Relaxed structures: Fm-3m YB12(111) on P63/mmc V2AlC(0001)

4 cells of YB12(111) on 13 of V2AlC(0001), with [1-10] along [7-5-20]; the film is strained by −1.9% and −1.9% in the plane and +0.3% along its normal. The learned potential PET-MAD placed the film on the substrate, for up to three pairs of terminations. DFT then relaxed up to 6 Å on each side of the interface, with the rest of the substrate held and the rest of the film rigid, and the same atoms of each slab alone.

The interface (26 Al, 144 B, 26 C, 52 V and 12 Y atoms), relaxed in r2SCAN+rVV10:
260
Lattice="-2.8797 9.9757 0 -7.1993 -7.4818 0 0 0 38.4" pbc="T T F"
Al -7.198 -5.815 7.093
Al -5.758 -3.321 7.093
Al -7.198 -0.827 7.093
Al -4.318 -0.827 7.093
Al -1.438 -0.827 7.093
Al -8.638 1.667 7.093
Al -5.758 1.667 7.093
Al -2.878 1.667 7.093
Al -7.198 4.161 7.093
Al -4.318 4.161 7.093
Al -1.438 4.161 7.093
Al -5.758 6.655 7.093
Al -2.878 6.655 7.093
V -7.199 -4.155 9.297
V -4.319 -4.155 9.297
V -8.639 -1.661 9.297
V -5.759 -1.661 9.297
V -2.879 -1.661 9.297
V -7.199 0.833 9.297
V -4.319 0.833 9.297
V -1.439 0.833 9.297
V -8.639 3.327 9.297
V -5.759 3.327 9.297
V -2.879 3.327 9.297
V -4.319 5.821 9.297
V -2.879 8.315 9.297
C -7.199 -7.478 10.421
C -5.759 -4.984 10.421
C -7.199 -2.49 10.421
C -4.319 -2.49 10.421
C -8.639 0.003 10.421
C -5.759 0.003 10.421
C -2.88 0.004 10.421
C -7.199 2.497 10.421
C -4.319 2.497 10.421
C -1.44 2.497 10.421
C -5.759 4.991 10.421
C -2.88 4.991 10.421
C -4.319 7.485 10.421
V -7.199 -5.816 11.553
V -5.759 -3.323 11.553
V -7.199 -0.829 11.553
V -4.319 -0.829 11.553
V -1.44 -0.829 11.553
V -8.639 1.665 11.553
V -5.759 1.665 11.553
V -2.879 1.665 11.553
V -7.199 4.159 11.553
V -4.319 4.159 11.553
V -1.44 4.159 11.553
V -5.759 6.653 11.553
V -2.879 6.653 11.553
Al -7.199 -4.157 13.701
Al -4.32 -4.157 13.701
Al -8.639 -1.663 13.701
Al -5.76 -1.663 13.701
Al -2.88 -1.663 13.701
Al -7.199 0.831 13.701
Al -4.32 0.831 13.701
Al -1.44 0.831 13.701
Al -8.639 3.325 13.701
Al -5.76 3.325 13.701
Al -2.88 3.325 13.701
Al -4.32 5.819 13.701
Al -2.88 8.313 13.701
V -4.329 -0.817 15.848
V -1.448 -0.847 15.848
V -2.864 1.666 15.849
V -7.174 -5.826 15.866
V -5.768 -3.298 15.855
V -7.237 -0.822 15.868
V -8.657 1.647 15.856
V -5.766 1.688 15.869
V -7.201 4.157 15.853
V -4.296 4.151 15.86
V -1.414 4.183 15.871
V -5.779 6.634 15.869
V -2.869 6.617 15.871
C -5.737 -4.995 16.945
C -5.804 0.046 16.943
C -7.205 2.518 16.948
C -1.379 2.511 16.945
C -5.779 4.971 16.945
C -4.335 7.418 16.946
C -7.2 -2.464 16.987
C -4.33 -2.487 16.971
C -8.664 -0.017 16.989
C -2.879 0.001 16.962
C -4.311 2.496 16.971
C -2.852 4.973 16.991
C -2.884 9.966 16.967
V -7.138 -4.133 18.109
V -4.416 -4.144 18.126
V -2.831 -1.657 18.08
V -5.76 -1.58 18.079
V -4.332 0.786 18.076
V -7.25 0.867 18.11
V -1.47 0.866 18.072
V -8.607 3.232 18.132
V -2.812 3.277 18.082
V -5.702 3.398 18.128
V -4.329 5.757 18.11
V -2.949 8.279 18.077
V -8.638 -1.672 18.345
B -4.215 -1.097 19.732
B -1.258 -0.611 19.724
B -3.158 1.706 19.727
B -8.302 -3.441 19.849
B -9.545 1.673 19.849
B -5.948 -5.346 19.887
B -5.289 -2.544 19.854
B -6.971 -2.209 19.897
B -7.265 -0.489 19.857
B -8.993 0.053 19.891
B -6.788 2.5 19.881
B -3.87 3.359 19.868
B -2.743 4.646 19.887
B -5.968 5.337 19.884
B -3.138 6.417 19.855
B -7.722 -5.111 19.965
B -6.104 0.845 19.964
B -4.876 6.751 19.971
B -4.747 -4.156 20.164
B -2.605 -1.627 20.186
B -4.417 0.581 20.184
B -1.598 1.046 20.183
B -8.421 2.947 20.172
B -5.543 3.7 20.162
B -7.526 -4.051 21.431
B -6.218 -2.81 21.389
B -2.004 -0.554 21.383
B -3.789 -0.47 21.385
B -7.11 0.494 21.433
B -8.841 1.012 21.387
B -2.823 1.033 21.383
B -3.628 4.315 21.393
B -4.053 6.064 21.431
B -5.789 -4.53 21.473
B -7.561 2.238 21.469
B -5.335 4.798 21.467
Y -8.634 -1.659 22.055
Y -7.156 -6.636 22.207
Y -3.603 -2.951 22.205
Y -5.061 2.107 22.203
B -6.005 -1.86 22.837
B -1.383 -1.294 22.841
B -4.742 -0.631 22.842
B -2.49 1.947 22.843
B -2.919 3.657 22.836
B -2.566 8.202 22.833
B -5.081 -5.15 22.881
B -6.45 -0.149 22.856
B -7.375 3.164 22.883
B -1.215 3.184 22.856
B -6.227 4.499 22.879
B -3.824 6.96 22.86
B -6.017 -5.394 24.317
B -7.649 -4.99 24.317
B -4.799 -4.132 24.315
B -8.134 -3.304 24.314
B -5.264 -2.516 24.315
B -6.968 -2.093 24.314
B -2.417 -1.654 24.317
B -4.05 -1.249 24.317
B -7.457 -0.407 24.317
B -1.199 -0.391 24.315
B -9.089 -0.002 24.317
B -4.534 0.437 24.314
B -6.239 0.856 24.315
B -1.664 1.225 24.315
B -3.368 1.648 24.314
B -9.574 1.684 24.314
B -6.704 2.472 24.315
B -8.408 2.895 24.314
B -3.857 3.334 24.317
B -5.489 3.739 24.317
B -2.639 4.597 24.315
B -5.974 5.425 24.314
B -3.104 6.213 24.315
B -4.808 6.636 24.314
B -5.019 -1.538 25.778
B -6.731 -1.111 25.777
B -5.505 0.158 25.776
B -1.42 2.203 25.778
B -3.131 2.63 25.777
B -6.459 3.45 25.778
B -8.171 3.877 25.777
B -1.906 3.899 25.776
B -6.945 5.146 25.776
B -2.859 7.191 25.778
B -4.571 7.618 25.777
B -3.345 8.887 25.776
Y -6.472 -3.739 26.483
Y -2.872 0.002 26.483
Y -7.911 1.249 26.483
Y -4.312 4.99 26.483
B -6.216 -6.364 27.175
B -3.833 -3.895 27.176
B -2.617 -2.623 27.175
B -4.326 -2.205 27.178
B -7.656 -1.376 27.175
B -0.233 -0.154 27.176
B -5.273 1.093 27.176
B -0.726 1.536 27.178
B -4.057 2.364 27.175
B -5.766 2.783 27.178
B -1.673 4.834 27.176
B -2.166 6.524 27.178
B -5.974 -5.382 28.63
B -7.683 -4.962 28.632
B -4.809 -4.172 28.63
B -8.148 -3.348 28.631
B -5.299 -2.483 28.631
B -6.929 -2.079 28.628
B -2.374 -1.641 28.63
B -4.083 -1.221 28.632
B -7.413 -0.395 28.63
B -1.209 -0.431 28.63
B -9.123 0.026 28.632
B -4.549 0.393 28.631
B -6.249 0.816 28.63
B -1.699 1.258 28.631
B -9.588 1.64 28.631
B -3.33 1.662 28.628
B -6.739 2.505 28.631
B -8.369 2.909 28.628
B -3.814 3.346 28.63
B -5.523 3.767 28.632
B -2.649 4.557 28.63
B -5.988 5.381 28.631
B -3.139 6.246 28.631
B -4.77 6.649 28.628
B -6.953 -5.684 30.084
B -4.545 -3.179 30.083
B -7.92 -2.344 30.083
B -3.353 -1.944 30.084
B -8.393 -0.697 30.084
B -0.945 0.562 30.083
B -4.32 1.397 30.083
B -5.985 1.809 30.083
B -9.36 2.643 30.083
B -4.793 3.044 30.084
B -2.385 5.55 30.083
B -5.76 6.384 30.083
Y -5.755 -0.826 30.801
Y -2.155 2.915 30.801
Y -7.195 4.162 30.801
Y -3.595 7.903 30.801
B -6.689 -4.627 31.335
B -5.589 -3.481 31.335
B -7.132 -3.102 31.328
B -3.089 -0.886 31.335
B -1.99 0.26 31.335
B -8.128 0.361 31.335
B -3.533 0.639 31.328
B -7.029 1.507 31.335
B -8.572 1.886 31.328
B -4.529 4.102 31.335
B -3.43 5.247 31.335
B -4.972 5.627 31.328

The strained slab of Fm-3m YB12(111) alone (144 B and 12 Y atoms), relaxed in r2SCAN+rVV10:
156
Lattice="-2.8797 9.9757 0 -7.1993 -7.4818 0 0 0 25.6" pbc="T T F"
B -4.857 -4.525 6.997
B -8.283 -3.709 6.997
B -1.258 -0.784 6.997
B -4.683 0.032 6.996
B -6.297 0.463 6.997
B -9.723 1.279 6.997
B -2.698 4.203 6.997
B -6.123 5.02 6.997
B -6.097 -5.758 7.223
B -7.709 -5.315 7.228
B -2.497 -2.017 7.223
B -4.11 -1.574 7.228
B -7.537 -0.771 7.223
B -9.149 -0.327 7.228
B -3.937 2.97 7.223
B -5.55 3.414 7.228
B -5.31 -2.909 7.33
B -7.112 -2.456 7.333
B -1.71 0.832 7.33
B -3.513 1.285 7.333
B -6.75 2.078 7.33
B -8.552 2.532 7.333
B -3.15 5.819 7.33
B -4.953 6.273 7.333
B -5.729 -4.451 8.608
B -7.478 -3.99 8.609
B -2.13 -0.71 8.608
B -3.879 -0.249 8.609
B -7.169 0.537 8.608
B -8.918 0.998 8.609
B -3.57 4.278 8.608
B -5.319 4.739 8.609
B -6.231 -2.779 8.776
B -2.631 0.962 8.775
B -7.67 2.209 8.776
B -4.071 5.95 8.776
Y -7.208 -6.687 9.442
Y -3.608 -2.946 9.442
Y -8.647 -1.699 9.442
Y -5.048 2.042 9.442
B -5.052 -5.108 10.088
B -5.992 -1.808 10.14
B -1.452 -1.367 10.088
B -4.786 -0.526 10.087
B -6.492 -0.12 10.088
B -2.393 1.933 10.14
B -7.432 3.18 10.14
B -1.187 3.215 10.087
B -2.892 3.621 10.088
B -6.226 4.462 10.087
B -3.833 6.921 10.14
B -2.626 8.203 10.087
B -6.026 -5.396 11.567
B -7.658 -4.992 11.567
B -4.807 -4.134 11.565
B -8.143 -3.306 11.564
B -5.272 -2.518 11.565
B -6.976 -2.095 11.564
B -2.426 -1.656 11.567
B -4.058 -1.251 11.567
B -7.465 -0.409 11.567
B -1.208 -0.393 11.565
B -9.098 -0.004 11.567
B -4.543 0.435 11.564
B -6.247 0.854 11.565
B -1.673 1.223 11.565
B -3.377 1.646 11.564
B -9.582 1.682 11.564
B -6.712 2.47 11.565
B -8.416 2.893 11.564
B -3.866 3.332 11.567
B -5.498 3.737 11.567
B -2.647 4.595 11.565
B -5.983 5.423 11.564
B -3.112 6.211 11.565
B -4.816 6.634 11.564
B -5.028 -1.54 13.028
B -6.739 -1.113 13.028
B -5.514 0.156 13.026
B -1.428 2.201 13.028
B -3.14 2.628 13.028
B -6.468 3.448 13.028
B -8.179 3.875 13.028
B -1.914 3.897 13.026
B -6.954 5.144 13.026
B -2.868 7.189 13.028
B -4.58 7.616 13.028
B -3.354 8.885 13.026
Y -6.48 -3.741 13.733
Y -2.88 0 13.733
Y -7.92 1.247 13.733
Y -4.32 4.988 13.733
B -6.225 -6.366 14.425
B -3.842 -3.897 14.426
B -2.625 -2.625 14.425
B -4.335 -2.207 14.428
B -7.665 -1.378 14.425
B -0.242 -0.156 14.426
B -5.281 1.091 14.426
B -0.735 1.534 14.428
B -4.065 2.363 14.425
B -5.775 2.781 14.428
B -1.682 4.832 14.426
B -2.175 6.522 14.428
B -5.982 -5.384 15.88
B -7.691 -4.964 15.882
B -4.818 -4.174 15.88
B -8.157 -3.35 15.881
B -5.307 -2.485 15.881
B -6.938 -2.081 15.879
B -2.382 -1.643 15.88
B -4.092 -1.223 15.882
B -7.422 -0.396 15.88
B -1.218 -0.433 15.88
B -9.131 0.024 15.882
B -4.557 0.391 15.881
B -6.257 0.814 15.88
B -1.708 1.256 15.881
B -9.597 1.638 15.881
B -3.338 1.66 15.879
B -6.747 2.503 15.881
B -8.378 2.907 15.879
B -3.822 3.344 15.88
B -5.532 3.765 15.882
B -2.658 4.555 15.88
B -5.997 5.379 15.881
B -3.148 6.244 15.881
B -4.778 6.647 15.879
B -6.961 -5.687 17.334
B -4.553 -3.181 17.333
B -7.929 -2.346 17.333
B -3.362 -1.946 17.334
B -8.401 -0.699 17.334
B -0.954 0.56 17.333
B -4.329 1.395 17.333
B -5.993 1.807 17.333
B -9.368 2.641 17.333
B -4.802 3.042 17.334
B -2.394 5.548 17.333
B -5.769 6.382 17.333
Y -5.763 -0.828 18.051
Y -2.164 2.913 18.051
Y -7.203 4.16 18.051
Y -3.603 7.901 18.051
B -6.697 -4.629 18.585
B -5.598 -3.483 18.585
B -7.141 -3.104 18.578
B -3.097 -0.888 18.585
B -1.998 0.258 18.585
B -8.137 0.359 18.585
B -3.541 0.637 18.578
B -7.038 1.504 18.585
B -8.581 1.884 18.578
B -4.537 4.1 18.585
B -3.438 5.245 18.585
B -4.981 5.625 18.578
